Relaxed structures: P42/mnm ZnF2(100) on P21/m ZrS3(001)

4 cells of ZnF2(100) on 3 of ZrS3(001), with [001] along [1-10]; the film is strained by +0.5% and −4.9% in the plane and +3.3% along its normal. The learned potential PET-MAD placed the film on the substrate, for up to three pairs of terminations. DFT then relaxed up to 6 Å on each side of the interface, with the rest of the substrate held and the rest of the film rigid, and the same atoms of each slab alone.

The strained slab of P42/mnm ZnF2(100) alone (64 F and 32 Zn atoms), relaxed in r2SCAN+rVV10:
96
Lattice="3.6367 5.1429 0 -7.2734 5.1429 0 0 0 32" pbc="T T F"
F -1.616 3.373 6.581
F -5.251 5.944 6.582
F 0.202 5.945 6.581
F -3.433 8.516 6.581
Zn -2.023 1.733 7.527
Zn -5.659 4.304 7.528
Zn -0.205 4.304 7.527
Zn -3.841 6.876 7.528
F -0.215 2.382 8.358
F -3.851 4.953 8.358
F 1.603 4.954 8.358
F -2.033 7.525 8.358
F -2.986 2.413 9.117
F -6.622 4.984 9.118
F -1.167 4.985 9.117
F -4.804 7.556 9.118
Zn 0.745 1.704 9.959
Zn -2.891 4.275 9.959
Zn 2.564 4.275 9.959
Zn -1.073 6.847 9.96
F -0.937 0.965 10.843
F -4.574 3.536 10.843
F 0.881 3.536 10.843
F -2.755 6.107 10.843
F -1.845 3.534 11.485
F -5.481 6.106 11.484
F -0.026 6.106 11.485
F -3.663 8.677 11.484
Zn -1.986 1.705 12.373
Zn -5.623 4.277 12.373
Zn -0.168 4.277 12.373
Zn -3.805 6.848 12.373
F -0.357 2.486 13.32
F -3.994 5.057 13.32
F 1.462 5.057 13.32
F -2.175 7.629 13.32
F -3.084 2.485 13.845
F -6.72 5.057 13.845
F -1.265 5.057 13.845
F -4.902 7.628 13.845
Zn 0.742 1.704 14.791
Zn -2.895 4.275 14.791
Zn 2.56 4.275 14.791
Zn -1.077 6.847 14.791
F -0.886 0.922 15.741
F -4.522 3.493 15.741
F 0.933 3.493 15.741
F -2.704 6.065 15.741
F -1.796 3.494 16.261
F -5.432 6.066 16.261
F 0.023 6.066 16.261
F -3.614 8.637 16.261
Zn -1.986 1.705 17.21
Zn -5.623 4.277 17.21
Zn -0.168 4.277 17.21
Zn -3.805 6.848 17.21
F -0.357 2.486 18.157
F -3.994 5.057 18.157
F 1.462 5.057 18.157
F -2.175 7.629 18.157
F -3.084 2.485 18.682
F -6.72 5.057 18.682
F -1.265 5.057 18.682
F -4.902 7.628 18.682
Zn 0.742 1.704 19.628
Zn -2.895 4.275 19.628
Zn 2.56 4.275 19.628
Zn -1.077 6.847 19.628
F -0.932 0.959 20.522
F -4.569 3.531 20.522
F 0.887 3.531 20.522
F -2.75 6.102 20.522
F -1.844 3.533 21.159
F -5.481 6.105 21.159
F -0.026 6.105 21.159
F -3.662 8.676 21.159
Zn -1.982 1.703 22.046
Zn -5.618 4.274 22.046
Zn -0.163 4.274 22.046
Zn -3.8 6.845 22.046
F -0.267 2.418 22.898
F -3.903 4.989 22.898
F 1.552 4.989 22.898
F -2.085 7.56 22.898
F -2.954 2.392 23.636
F -6.591 4.964 23.636
F -1.136 4.964 23.636
F -4.773 7.535 23.636
Zn 0.71 1.73 24.487
Zn -2.927 4.301 24.487
Zn 2.528 4.301 24.487
Zn -1.109 6.873 24.487
F -0.701 0.799 25.436
F -4.338 3.371 25.436
F 1.117 3.371 25.436
F -2.519 5.942 25.436
